Relaxed structures from a DFT study of O3 adsorbed on Ru(0001) precovered with 0.6 cymene per nm²

They can include metastable forms and reference structures, such as a clean host or a free molecule. Learned potentials proposed many of the starting structures, and made any amorphous part.

A slab (C10H14O3Ru100), relaxed in rev-vdW-DF2 with the first 50 atoms held:
127
Lattice="13.5531 0 0 -6.7765 11.7373 0 0 0 25" pbc="T T F"
Ru 0 1.565 6
Ru 2.711 1.565 6
Ru 5.421 1.565 6
Ru 8.132 1.565 6
Ru 10.842 1.565 6
Ru -1.355 3.912 6
Ru 1.355 3.912 6
Ru 4.066 3.912 6
Ru 6.777 3.912 6
Ru 9.487 3.912 6
Ru -2.711 6.26 6
Ru 0 6.26 6
Ru 2.711 6.26 6
Ru 5.421 6.26 6
Ru 8.132 6.26 6
Ru -4.066 8.607 6
Ru -1.355 8.607 6
Ru 1.355 8.607 6
Ru 4.066 8.607 6
Ru 6.776 8.607 6
Ru -5.421 10.955 6
Ru -2.711 10.955 6
Ru 0 10.955 6
Ru 2.711 10.955 6
Ru 5.421 10.955 6
Ru 1.355 0.782 8.138
Ru 4.066 0.782 8.138
Ru 6.777 0.782 8.138
Ru 9.487 0.782 8.138
Ru 12.198 0.782 8.138
Ru 0 3.13 8.138
Ru 2.711 3.13 8.138
Ru 5.421 3.13 8.138
Ru 8.132 3.13 8.138
Ru 10.843 3.13 8.138
Ru -1.355 5.477 8.138
Ru 1.355 5.477 8.138
Ru 4.066 5.477 8.138
Ru 6.777 5.477 8.138
Ru 9.487 5.477 8.138
Ru -2.711 7.825 8.138
Ru 0 7.825 8.138
Ru 2.711 7.825 8.138
Ru 5.421 7.825 8.138
Ru 8.132 7.825 8.138
Ru -4.066 10.172 8.138
Ru -1.355 10.172 8.138
Ru 1.355 10.172 8.138
Ru 4.066 10.172 8.138
Ru 6.777 10.172 8.138
Ru 2.709 1.562 10.23
Ru 6.786 3.92 10.247
Ru -0.007 6.264 10.231
Ru 0.014 1.566 10.277
Ru 5.424 1.559 10.292
Ru 8.13 1.567 10.274
Ru 10.845 1.563 10.261
Ru -1.341 3.919 10.284
Ru 1.336 3.9 10.31
Ru 4.062 3.913 10.287
Ru 9.48 3.912 10.273
Ru -2.705 6.256 10.293
Ru 2.703 6.256 10.291
Ru 5.419 6.263 10.272
Ru 8.126 6.255 10.28
Ru -4.074 8.605 10.272
Ru -1.344 8.607 10.289
Ru 1.348 8.607 10.288
Ru 4.074 8.615 10.272
Ru 6.773 8.605 10.261
Ru -5.42 10.963 10.285
Ru -2.706 10.965 10.279
Ru 0.004 10.956 10.271
Ru 2.712 10.957 10.28
Ru 5.42 10.956 10.268
Ru 9.515 0.75 12.337
Ru 12.207 0.746 12.326
Ru 10.861 3.124 12.325
Ru 4.021 5.498 12.327
Ru 9.535 5.498 12.343
Ru -2.765 7.851 12.328
Ru 2.767 7.86 12.328
Ru 5.418 7.856 12.331
Ru 8.135 7.852 12.327
Ru -4.062 10.12 12.33
Ru -1.358 10.181 12.339
Ru 1.354 10.16 12.34
Ru 4.066 10.177 12.34
Ru 6.786 10.174 12.333
Ru 1.3 0.72 12.399
Ru 4.125 0.725 12.388
Ru 6.771 0.74 12.351
Ru 5.437 3.145 12.354
Ru 8.186 3.108 12.424
Ru 2.719 3.215 12.391
Ru -1.431 5.469 12.391
Ru 1.441 5.453 12.398
Ru 6.767 5.507 12.392
Ru 0.005 7.924 12.405
Ru -0.041 3.098 12.529
O 2.732 1.559 13.529
O 0.003 6.288 13.518
O 0.146 3.219 14.25
C 6.843 2.404 14.366
H 10.928 3.296 14.443
C 5.634 3.199 14.51
C 8.233 4.411 14.459
H 6.738 1.327 14.602
C 8.164 2.973 14.564
C 7.043 5.24 14.566
H 9.362 1.198 14.678
C 5.757 4.628 14.661
H 9.183 4.899 14.725
H 4.743 2.713 14.922
H 3.64 5.071 14.96
H 7.168 6.245 14.982
H 4.733 6.467 15.205
C 9.223 2.138 15.276
C 4.635 5.379 15.325
C 10.574 2.827 15.396
H 11.361 2.123 15.694
H 10.549 3.652 16.126
H 4.661 5.147 16.406
H 7.807 1.117 16.614
C 8.729 1.713 16.669
H 9.494 1.107 17.175
H 8.527 2.601 17.291

A slab (C10H14O3Ru100), relaxed in rev-vdW-DF2 with the first 50 atoms held:
127
Lattice="13.5531 0 0 -6.7765 11.7373 0 0 0 25" pbc="T T F"
Ru 0 1.565 6
Ru 2.711 1.565 6
Ru 5.421 1.565 6
Ru 8.132 1.565 6
Ru 10.842 1.565 6
Ru -1.355 3.912 6
Ru 1.355 3.912 6
Ru 4.066 3.912 6
Ru 6.777 3.912 6
Ru 9.487 3.912 6
Ru -2.711 6.26 6
Ru 0 6.26 6
Ru 2.711 6.26 6
Ru 5.421 6.26 6
Ru 8.132 6.26 6
Ru -4.066 8.607 6
Ru -1.355 8.607 6
Ru 1.355 8.607 6
Ru 4.066 8.607 6
Ru 6.776 8.607 6
Ru -5.421 10.955 6
Ru -2.711 10.955 6
Ru 0 10.955 6
Ru 2.711 10.955 6
Ru 5.421 10.955 6
Ru 1.355 0.782 8.138
Ru 4.066 0.782 8.138
Ru 6.777 0.782 8.138
Ru 9.487 0.782 8.138
Ru 12.198 0.782 8.138
Ru 0 3.13 8.138
Ru 2.711 3.13 8.138
Ru 5.421 3.13 8.138
Ru 8.132 3.13 8.138
Ru 10.843 3.13 8.138
Ru -1.355 5.477 8.138
Ru 1.355 5.477 8.138
Ru 4.066 5.477 8.138
Ru 6.777 5.477 8.138
Ru 9.487 5.477 8.138
Ru -2.711 7.825 8.138
Ru 0 7.825 8.138
Ru 2.711 7.825 8.138
Ru 5.421 7.825 8.138
Ru 8.132 7.825 8.138
Ru -4.066 10.172 8.138
Ru -1.355 10.172 8.138
Ru 1.355 10.172 8.138
Ru 4.066 10.172 8.138
Ru 6.777 10.172 8.138
Ru -0.002 1.57 10.266
Ru 2.716 1.564 10.274
Ru 5.418 1.564 10.278
Ru 8.136 1.565 10.27
Ru 10.841 1.556 10.267
Ru -1.35 3.915 10.276
Ru 1.355 3.907 10.269
Ru 4.068 3.913 10.253
Ru 6.771 3.911 10.27
Ru 9.478 3.918 10.284
Ru -2.709 6.263 10.258
Ru -0.005 6.255 10.291
Ru 2.715 6.266 10.281
Ru 5.415 6.255 10.272
Ru 8.14 6.253 10.288
Ru -4.053 8.613 10.274
Ru -1.357 8.607 10.288
Ru 1.359 8.612 10.269
Ru 4.055 8.612 10.26
Ru 6.769 8.614 10.266
Ru -5.422 10.954 10.277
Ru -2.711 10.959 10.279
Ru 0.002 10.96 10.28
Ru 2.713 10.961 10.273
Ru 5.414 10.952 10.274
Ru 1.325 0.752 12.324
Ru 6.809 0.758 12.332
Ru 9.491 0.785 12.34
Ru 12.204 0.789 12.339
Ru -0.045 3.115 12.326
Ru 8.164 3.147 12.329
Ru 10.839 3.071 12.329
Ru 0.046 7.873 12.327
Ru 2.719 7.866 12.327
Ru -4.064 10.166 12.334
Ru -1.354 10.172 12.34
Ru 1.353 10.171 12.341
Ru 4.069 10.165 12.333
Ru 6.775 10.224 12.337
Ru 4.063 0.739 12.36
Ru 2.676 3.102 12.363
Ru 5.457 3.112 12.406
Ru 9.501 5.441 12.395
Ru -1.347 5.464 12.372
Ru 1.323 5.494 12.363
Ru 4.041 5.486 12.366
Ru 6.828 5.543 12.394
Ru 5.46 7.826 12.392
Ru 8.052 7.846 12.372
Ru -2.713 7.861 12.393
O -2.677 6.255 13.768
O 6.783 7.096 13.765
H 0.93 5.733 14.169
C 4.074 2.369 14.382
C 2.817 3.082 14.523
C 5.304 4.475 14.503
C 4.061 5.223 14.533
H 4.046 1.292 14.64
C 5.343 3.041 14.565
C 2.799 4.52 14.596
H 6.2 5.014 14.824
H 1.972 2.517 14.916
H 4.124 6.229 14.946
H 6.561 1.29 14.968
H 0.173 3.521 15.023
C 1.539 5.244 15.043
H 7.434 2.843 15.094
O -2.615 6.244 15.112
C 6.469 2.345 15.284
H 2.388 7.249 15.362
C 0.485 4.343 15.689
H -0.419 4.931 15.906
C 1.813 6.483 15.905
H 0.856 6.939 16.195
H 6.288 2.355 16.375
H 0.867 3.91 16.628
H 2.362 6.205 16.818

A slab (C10H14O3Ru100), relaxed in rev-vdW-DF2 with the first 50 atoms held:
127
Lattice="13.5531 0 0 -6.7765 11.7373 0 0 0 25" pbc="T T F"
Ru 0 1.565 6
Ru 2.711 1.565 6
Ru 5.421 1.565 6
Ru 8.132 1.565 6
Ru 10.842 1.565 6
Ru -1.355 3.912 6
Ru 1.355 3.912 6
Ru 4.066 3.912 6
Ru 6.777 3.912 6
Ru 9.487 3.912 6
Ru -2.711 6.26 6
Ru 0 6.26 6
Ru 2.711 6.26 6
Ru 5.421 6.26 6
Ru 8.132 6.26 6
Ru -4.066 8.607 6
Ru -1.355 8.607 6
Ru 1.355 8.607 6
Ru 4.066 8.607 6
Ru 6.776 8.607 6
Ru -5.421 10.955 6
Ru -2.711 10.955 6
Ru 0 10.955 6
Ru 2.711 10.955 6
Ru 5.421 10.955 6
Ru 1.355 0.782 8.138
Ru 4.066 0.782 8.138
Ru 6.777 0.782 8.138
Ru 9.487 0.782 8.138
Ru 12.198 0.782 8.138
Ru 0 3.13 8.138
Ru 2.711 3.13 8.138
Ru 5.421 3.13 8.138
Ru 8.132 3.13 8.138
Ru 10.843 3.13 8.138
Ru -1.355 5.477 8.138
Ru 1.355 5.477 8.138
Ru 4.066 5.477 8.138
Ru 6.777 5.477 8.138
Ru 9.487 5.477 8.138
Ru -2.711 7.825 8.138
Ru 0 7.825 8.138
Ru 2.711 7.825 8.138
Ru 5.421 7.825 8.138
Ru 8.132 7.825 8.138
Ru -4.066 10.172 8.138
Ru -1.355 10.172 8.138
Ru 1.355 10.172 8.138
Ru 4.066 10.172 8.138
Ru 6.777 10.172 8.138
Ru 0.002 6.255 10.244
Ru -0.005 1.569 10.268
Ru 2.716 1.578 10.274
Ru 5.415 1.559 10.273
Ru 8.132 1.565 10.275
Ru 10.845 1.568 10.276
Ru -1.358 3.911 10.285
Ru 1.362 3.909 10.276
Ru 4.065 3.91 10.271
Ru 6.779 3.917 10.277
Ru 9.487 3.902 10.259
Ru -2.712 6.253 10.28
Ru 2.707 6.255 10.28
Ru 5.418 6.26 10.273
Ru 8.142 6.271 10.26
Ru -4.075 8.611 10.273
Ru -1.348 8.608 10.295
Ru 1.343 8.611 10.28
Ru 4.072 8.621 10.272
Ru 6.778 8.612 10.27
Ru -5.422 10.951 10.275
Ru -2.71 10.963 10.274
Ru 0.002 10.956 10.273
Ru 2.711 10.954 10.275
Ru 5.422 10.96 10.276
Ru 1.358 0.72 12.319
Ru 6.781 0.749 12.328
Ru 9.494 0.75 12.333
Ru 4.058 0.758 12.332
Ru 12.175 0.785 12.341
Ru 10.883 3.122 12.345
Ru 4.027 5.518 12.321
Ru 5.378 7.84 12.326
Ru -2.739 7.877 12.323
Ru 2.765 7.862 12.325
Ru -4.052 10.172 12.337
Ru -1.355 10.171 12.345
Ru 1.35 10.165 12.339
Ru 4.07 10.186 12.343
Ru 6.777 10.167 12.337
Ru 0.02 3.057 12.427
Ru 2.679 3.129 12.419
Ru 5.4 3.105 12.35
Ru 8.131 3.104 12.376
Ru -1.386 5.455 12.365
Ru 1.428 5.487 12.378
Ru 6.763 5.511 12.366
Ru 9.54 5.489 12.432
Ru 0.004 7.933 12.403
Ru 8.12 7.882 12.351
O -0.002 6.286 13.527
H 5.079 2.894 14.219
O 0.642 3.125 14.29
O 2.064 3.211 14.296
C 8.036 6.208 14.396
C 9.502 4.258 14.472
C 6.868 5.363 14.523
C 8.344 3.377 14.556
C 7.025 3.927 14.618
C 9.378 5.686 14.575
H 7.891 7.275 14.648
H 6.799 1.119 14.826
H 10.466 3.818 14.768
H 5.965 5.821 14.924
H -3.128 7.552 14.939
H 8.522 2.378 14.956
C 5.841 3.087 15.074
H -2.135 6.088 15.186
C -3.144 6.508 15.304
C 6.211 1.692 15.569
H 4.454 4.695 15.666
H 5.298 1.114 15.767
C 4.944 3.809 16.093
H 4.144 3.131 16.416
H -3.381 6.54 16.383
H 6.798 1.75 16.5
H 5.533 4.113 16.973

A slab (C10H14O3Ru100), relaxed in rev-vdW-DF2 with the first 50 atoms held:
127
Lattice="13.5531 0 0 -6.7765 11.7373 0 0 0 25" pbc="T T F"
Ru 0 1.565 6
Ru 2.711 1.565 6
Ru 5.421 1.565 6
Ru 8.132 1.565 6
Ru 10.842 1.565 6
Ru -1.355 3.912 6
Ru 1.355 3.912 6
Ru 4.066 3.912 6
Ru 6.777 3.912 6
Ru 9.487 3.912 6
Ru -2.711 6.26 6
Ru 0 6.26 6
Ru 2.711 6.26 6
Ru 5.421 6.26 6
Ru 8.132 6.26 6
Ru -4.066 8.607 6
Ru -1.355 8.607 6
Ru 1.355 8.607 6
Ru 4.066 8.607 6
Ru 6.776 8.607 6
Ru -5.421 10.955 6
Ru -2.711 10.955 6
Ru 0 10.955 6
Ru 2.711 10.955 6
Ru 5.421 10.955 6
Ru 1.355 0.782 8.138
Ru 4.066 0.782 8.138
Ru 6.777 0.782 8.138
Ru 9.487 0.782 8.138
Ru 12.198 0.782 8.138
Ru 0 3.13 8.138
Ru 2.711 3.13 8.138
Ru 5.421 3.13 8.138
Ru 8.132 3.13 8.138
Ru 10.843 3.13 8.138
Ru -1.355 5.477 8.138
Ru 1.355 5.477 8.138
Ru 4.066 5.477 8.138
Ru 6.777 5.477 8.138
Ru 9.487 5.477 8.138
Ru -2.711 7.825 8.138
Ru 0 7.825 8.138
Ru 2.711 7.825 8.138
Ru 5.421 7.825 8.138
Ru 8.132 7.825 8.138
Ru -4.066 10.172 8.138
Ru -1.355 10.172 8.138
Ru 1.355 10.172 8.138
Ru 4.066 10.172 8.138
Ru 6.777 10.172 8.138
Ru 1.355 3.911 10.246
Ru 0.004 1.563 10.27
Ru 2.712 1.562 10.271
Ru 5.41 1.563 10.267
Ru 8.14 1.578 10.294
Ru 10.852 1.563 10.265
Ru -1.355 3.904 10.286
Ru 4.072 3.905 10.286
Ru 6.785 3.895 10.254
Ru 9.477 3.901 10.258
Ru -2.715 6.266 10.289
Ru 0.004 6.262 10.274
Ru 2.709 6.265 10.269
Ru 5.425 6.263 10.294
Ru 8.135 6.251 10.298
Ru -4.058 8.609 10.26
Ru -1.35 8.608 10.28
Ru 1.349 8.607 10.264
Ru 4.059 8.616 10.261
Ru 6.774 8.611 10.271
Ru -5.417 10.941 10.291
Ru -2.707 10.96 10.274
Ru 0.003 10.951 10.268
Ru 2.709 10.953 10.266
Ru 5.419 10.954 10.275
Ru 6.788 0.735 12.329
Ru 9.487 0.734 12.334
Ru 4.112 0.78 12.334
Ru 12.157 0.785 12.33
Ru -1.337 5.527 12.336
Ru 4.016 5.511 12.337
Ru -2.735 7.818 12.337
Ru -0.016 7.871 12.331
Ru 2.744 7.873 12.319
Ru -4.049 10.155 12.329
Ru -1.353 10.183 12.34
Ru 1.355 10.193 12.335
Ru 4.07 10.183 12.333
Ru 6.757 10.206 12.335
Ru 1.361 0.732 12.361
Ru -0.024 3.112 12.365
Ru 2.749 3.113 12.365
Ru 5.408 3.096 12.382
Ru 10.88 3.082 12.379
Ru 1.364 5.526 12.422
Ru 9.549 5.549 12.408
Ru 5.453 7.802 12.404
Ru 8.106 7.787 12.409
Ru 8.138 3.097 12.451
Ru 6.743 5.576 12.455
O 6.695 3.906 13.623
O 9.6 3.96 13.604
O 6.776 7.142 13.796
H 1.362 0.377 14.216
C 0.134 4.769 14.422
C 2.573 4.797 14.418
C 0.131 3.317 14.522
C 2.609 3.344 14.524
C 1.379 2.599 14.61
C 1.344 5.54 14.571
H -0.81 5.275 14.694
H 3.504 5.324 14.694
H -0.768 2.866 14.94
H 3.518 2.916 14.944
H 0.434 7.456 15.012
H 2.219 7.469 15.022
C 1.394 1.152 15.084
H 3.57 0.863 15.173
H 12.782 0.842 15.29
C 1.33 6.867 15.279
C 2.679 0.75 15.812
C 0.151 0.753 15.884
H -4.154 11.427 16.096
H -6.541 11.437 16.188
H 1.325 6.716 16.374
H 2.817 1.351 16.724
H 0.054 1.372 16.79

A slab (C10H14O3Ru100), relaxed in rev-vdW-DF2 with the first 50 atoms held:
127
Lattice="13.5531 0 0 -6.7765 11.7373 0 0 0 27.5" pbc="T T F"
Ru 0 1.565 6
Ru 2.711 1.565 6
Ru 5.421 1.565 6
Ru 8.132 1.565 6
Ru 10.842 1.565 6
Ru -1.355 3.912 6
Ru 1.355 3.912 6
Ru 4.066 3.912 6
Ru 6.777 3.912 6
Ru 9.487 3.912 6
Ru -2.711 6.26 6
Ru 0 6.26 6
Ru 2.711 6.26 6
Ru 5.421 6.26 6
Ru 8.132 6.26 6
Ru -4.066 8.607 6
Ru -1.355 8.607 6
Ru 1.355 8.607 6
Ru 4.066 8.607 6
Ru 6.776 8.607 6
Ru -5.421 10.955 6
Ru -2.711 10.955 6
Ru 0 10.955 6
Ru 2.711 10.955 6
Ru 5.421 10.955 6
Ru 1.355 0.782 8.138
Ru 4.066 0.782 8.138
Ru 6.777 0.782 8.138
Ru 9.487 0.782 8.138
Ru 12.198 0.782 8.138
Ru 0 3.13 8.138
Ru 2.711 3.13 8.138
Ru 5.421 3.13 8.138
Ru 8.132 3.13 8.138
Ru 10.843 3.13 8.138
Ru -1.355 5.477 8.138
Ru 1.355 5.477 8.138
Ru 4.066 5.477 8.138
Ru 6.777 5.477 8.138
Ru 9.487 5.477 8.138
Ru -2.711 7.825 8.138
Ru 0 7.825 8.138
Ru 2.711 7.825 8.138
Ru 5.421 7.825 8.138
Ru 8.132 7.825 8.138
Ru -4.066 10.172 8.138
Ru -1.355 10.172 8.138
Ru 1.355 10.172 8.138
Ru 4.066 10.172 8.138
Ru 6.777 10.172 8.138
Ru 5.419 6.261 10.25
Ru -0.002 1.566 10.275
Ru 2.708 1.565 10.277
Ru 5.42 1.564 10.284
Ru 8.133 1.568 10.279
Ru 10.844 1.568 10.273
Ru -1.357 3.909 10.273
Ru 1.351 3.916 10.271
Ru 4.069 3.912 10.276
Ru 6.773 3.912 10.276
Ru 9.486 3.912 10.265
Ru -2.713 6.257 10.279
Ru -0.001 6.26 10.273
Ru 2.71 6.258 10.282
Ru 8.13 6.263 10.275
Ru -4.066 8.609 10.285
Ru -1.357 8.606 10.277
Ru 1.352 8.61 10.285
Ru 4.067 8.609 10.283
Ru 6.778 8.605 10.275
Ru -5.423 10.957 10.277
Ru -2.713 10.956 10.274
Ru 0 10.957 10.278
Ru 2.71 10.955 10.274
Ru 5.416 10.956 10.27
Ru 1.355 0.782 12.341
Ru 4.062 0.789 12.34
Ru 6.782 0.784 12.341
Ru 9.488 0.781 12.342
Ru 12.196 0.782 12.341
Ru -0.001 3.13 12.341
Ru 2.682 3.104 12.332
Ru 8.161 3.102 12.332
Ru 10.846 3.128 12.34
Ru -1.354 5.477 12.342
Ru 1.314 5.452 12.332
Ru 9.526 5.466 12.332
Ru -2.71 7.818 12.341
Ru -0.026 7.824 12.337
Ru -4.073 10.172 12.34
Ru -1.355 10.172 12.339
Ru 1.343 10.196 12.337
Ru 4.067 10.219 12.333
Ru 6.784 10.209 12.332
Ru 5.421 3.08 12.354
Ru 4.037 5.453 12.366
Ru 6.813 5.458 12.397
Ru 2.669 7.849 12.378
Ru 8.175 7.849 12.353
Ru 5.427 7.862 12.366
H 2.271 8.081 14.178
C 5.482 4.812 14.419
C 6.702 6.927 14.419
C 4.221 5.518 14.526
C 6.752 5.489 14.547
C 5.458 7.665 14.527
C 4.201 6.96 14.597
H 5.462 3.745 14.7
H 7.616 7.478 14.701
H 3.384 4.96 14.944
H 5.523 8.667 14.949
H 7.963 3.76 15.038
H 8.854 5.306 15.042
C 2.947 7.682 15.058
H 1.609 5.94 15.211
H 3.779 9.713 15.229
C 7.887 4.833 15.287
C 1.958 6.792 15.816
C 3.223 8.975 15.83
H 1.069 7.382 16.083
H 2.268 9.442 16.108
H 7.731 4.92 16.377
H 2.418 6.423 16.746
H 3.781 8.754 16.753
O 4.356 6.952 18.731
O 3.993 7.032 19.983
O 2.743 7.238 20.219

A slab (C10H14O3Ru100), relaxed in rev-vdW-DF2 with the first 50 atoms held:
127
Lattice="13.5531 0 0 -6.7765 11.7373 0 0 0 27.5" pbc="T T F"
Ru 0 1.565 6
Ru 2.711 1.565 6
Ru 5.421 1.565 6
Ru 8.132 1.565 6
Ru 10.842 1.565 6
Ru -1.355 3.912 6
Ru 1.355 3.912 6
Ru 4.066 3.912 6
Ru 6.777 3.912 6
Ru 9.487 3.912 6
Ru -2.711 6.26 6
Ru 0 6.26 6
Ru 2.711 6.26 6
Ru 5.421 6.26 6
Ru 8.132 6.26 6
Ru -4.066 8.607 6
Ru -1.355 8.607 6
Ru 1.355 8.607 6
Ru 4.066 8.607 6
Ru 6.776 8.607 6
Ru -5.421 10.955 6
Ru -2.711 10.955 6
Ru 0 10.955 6
Ru 2.711 10.955 6
Ru 5.421 10.955 6
Ru 1.355 0.782 8.138
Ru 4.066 0.782 8.138
Ru 6.777 0.782 8.138
Ru 9.487 0.782 8.138
Ru 12.198 0.782 8.138
Ru 0 3.13 8.138
Ru 2.711 3.13 8.138
Ru 5.421 3.13 8.138
Ru 8.132 3.13 8.138
Ru 10.843 3.13 8.138
Ru -1.355 5.477 8.138
Ru 1.355 5.477 8.138
Ru 4.066 5.477 8.138
Ru 6.777 5.477 8.138
Ru 9.487 5.477 8.138
Ru -2.711 7.825 8.138
Ru 0 7.825 8.138
Ru 2.711 7.825 8.138
Ru 5.421 7.825 8.138
Ru 8.132 7.825 8.138
Ru -4.066 10.172 8.138
Ru -1.355 10.172 8.138
Ru 1.355 10.172 8.138
Ru 4.066 10.172 8.138
Ru 6.777 10.172 8.138
Ru -0.003 1.565 10.275
Ru 2.707 1.565 10.276
Ru 5.419 1.565 10.285
Ru 8.133 1.569 10.281
Ru 10.844 1.567 10.272
Ru -1.357 3.909 10.272
Ru 1.351 3.916 10.27
Ru 4.069 3.913 10.274
Ru 6.771 3.913 10.277
Ru 9.485 3.913 10.265
Ru -2.712 6.258 10.278
Ru 0 6.259 10.274
Ru 2.709 6.258 10.284
Ru 5.419 6.261 10.25
Ru 8.13 6.262 10.276
Ru -4.067 8.608 10.284
Ru -1.358 8.606 10.277
Ru 1.349 8.61 10.285
Ru 4.064 8.609 10.28
Ru 6.775 8.604 10.278
Ru -5.424 10.956 10.277
Ru -2.713 10.956 10.274
Ru -0.001 10.958 10.277
Ru 2.708 10.958 10.274
Ru 5.416 10.957 10.272
Ru 1.356 0.783 12.341
Ru 4.062 0.787 12.34
Ru 6.782 0.786 12.342
Ru 9.487 0.784 12.341
Ru 12.198 0.785 12.34
Ru -0.001 3.131 12.339
Ru 2.682 3.107 12.332
Ru 8.159 3.103 12.334
Ru 10.845 3.127 12.339
Ru -1.353 5.477 12.342
Ru 1.317 5.454 12.333
Ru 9.531 5.464 12.331
Ru -2.709 7.819 12.341
Ru -0.023 7.822 12.338
Ru -4.074 10.171 12.339
Ru -1.356 10.172 12.339
Ru 1.337 10.195 12.334
Ru 4.066 10.217 12.334
Ru 6.786 10.209 12.332
Ru 5.418 3.081 12.353
Ru 4.041 5.462 12.363
Ru 6.819 5.457 12.412
Ru 2.663 7.849 12.368
Ru 8.176 7.843 12.355
Ru 5.426 7.864 12.369
H 2.283 7.951 14.234
C 5.465 4.83 14.414
C 6.789 6.884 14.422
C 4.236 5.597 14.514
C 5.581 7.68 14.536
C 6.764 5.447 14.56
C 4.298 7.041 14.604
H 5.394 3.766 14.697
H 7.729 7.392 14.699
H 3.934 9.837 14.818
H 5.696 8.684 14.944
H 3.38 5.084 14.951
H 7.895 3.665 15.054
H 8.844 5.176 15.106
C 3.081 7.819 15.075
C 7.855 4.737 15.317
C 3.375 9.236 15.561
H 1.812 6.133 15.716
H 2.43 9.766 15.745
C 2.257 7.052 16.123
H 7.668 4.815 16.403
H 1.431 7.688 16.472
H 3.952 9.216 16.499
H 2.888 6.795 16.989
O 5.901 5.619 19.415
O 4.09 6.871 19.623
O 5.046 6.205 20.192

A slab (C10H14O3Ru100), relaxed in rev-vdW-DF2 with the first 50 atoms held:
127
Lattice="13.5531 0 0 -6.7765 11.7373 0 0 0 25" pbc="T T F"
Ru 0 1.565 6
Ru 2.711 1.565 6
Ru 5.421 1.565 6
Ru 8.132 1.565 6
Ru 10.842 1.565 6
Ru -1.355 3.912 6
Ru 1.355 3.912 6
Ru 4.066 3.912 6
Ru 6.777 3.912 6
Ru 9.487 3.912 6
Ru -2.711 6.26 6
Ru 0 6.26 6
Ru 2.711 6.26 6
Ru 5.421 6.26 6
Ru 8.132 6.26 6
Ru -4.066 8.607 6
Ru -1.355 8.607 6
Ru 1.355 8.607 6
Ru 4.066 8.607 6
Ru 6.776 8.607 6
Ru -5.421 10.955 6
Ru -2.711 10.955 6
Ru 0 10.955 6
Ru 2.711 10.955 6
Ru 5.421 10.955 6
Ru 1.355 0.782 8.138
Ru 4.066 0.782 8.138
Ru 6.777 0.782 8.138
Ru 9.487 0.782 8.138
Ru 12.198 0.782 8.138
Ru 0 3.13 8.138
Ru 2.711 3.13 8.138
Ru 5.421 3.13 8.138
Ru 8.132 3.13 8.138
Ru 10.843 3.13 8.138
Ru -1.355 5.477 8.138
Ru 1.355 5.477 8.138
Ru 4.066 5.477 8.138
Ru 6.777 5.477 8.138
Ru 9.487 5.477 8.138
Ru -2.711 7.825 8.138
Ru 0 7.825 8.138
Ru 2.711 7.825 8.138
Ru 5.421 7.825 8.138
Ru 8.132 7.825 8.138
Ru -4.066 10.172 8.138
Ru -1.355 10.172 8.138
Ru 1.355 10.172 8.138
Ru 4.066 10.172 8.138
Ru 6.777 10.172 8.138
Ru 5.419 6.261 10.247
Ru -0.002 1.566 10.275
Ru 2.708 1.565 10.277
Ru 5.42 1.564 10.284
Ru 8.133 1.568 10.28
Ru 10.844 1.568 10.273
Ru -1.357 3.909 10.273
Ru 1.351 3.916 10.27
Ru 4.068 3.912 10.274
Ru 6.773 3.911 10.274
Ru 9.486 3.913 10.266
Ru -2.713 6.257 10.28
Ru -0.002 6.26 10.273
Ru 2.708 6.258 10.279
Ru 8.131 6.264 10.275
Ru -4.066 8.609 10.285
Ru -1.358 8.606 10.278
Ru 1.35 8.61 10.284
Ru 4.066 8.611 10.278
Ru 6.778 8.605 10.275
Ru -5.423 10.957 10.277
Ru -2.713 10.956 10.274
Ru 0 10.957 10.277
Ru 2.71 10.956 10.273
Ru 5.416 10.957 10.27
Ru 1.355 0.783 12.341
Ru 4.062 0.788 12.34
Ru 6.782 0.784 12.341
Ru 9.488 0.781 12.342
Ru 12.197 0.782 12.341
Ru 0 3.131 12.341
Ru 2.683 3.106 12.332
Ru 8.16 3.101 12.332
Ru 10.847 3.127 12.34
Ru -1.353 5.477 12.342
Ru 1.316 5.453 12.332
Ru 9.526 5.466 12.333
Ru -2.709 7.819 12.341
Ru -0.025 7.824 12.337
Ru -4.073 10.172 12.34
Ru -1.356 10.173 12.339
Ru 1.342 10.195 12.336
Ru 4.066 10.219 12.332
Ru 6.784 10.209 12.331
Ru 5.422 3.082 12.353
Ru 4.038 5.457 12.358
Ru 6.811 5.457 12.393
Ru 2.67 7.847 12.371
Ru 8.173 7.847 12.355
Ru 5.426 7.862 12.358
H 2.276 8.041 14.181
C 5.501 4.816 14.414
C 6.728 6.925 14.412
C 4.241 5.526 14.513
C 6.77 5.49 14.545
C 5.487 7.667 14.512
C 4.23 6.966 14.594
H 5.478 3.75 14.699
H 7.641 7.473 14.7
H 3.409 4.972 14.945
H 5.561 8.666 14.943
H 7.971 3.755 15.038
H 8.876 5.298 15.014
C 2.979 7.693 15.056
H 3.804 9.731 15.138
C 7.908 4.832 15.273
H 1.639 5.962 15.272
C 3.255 9.017 15.773
C 2.017 6.813 15.861
H 2.3 9.493 16.037
H 1.143 7.408 16.161
H 7.757 4.954 16.36
H 3.827 8.841 16.696
H 2.521 6.436 16.764
O 5.197 6.316 17.286
O 7.123 7.433 17.354
O 5.903 7.3 17.802
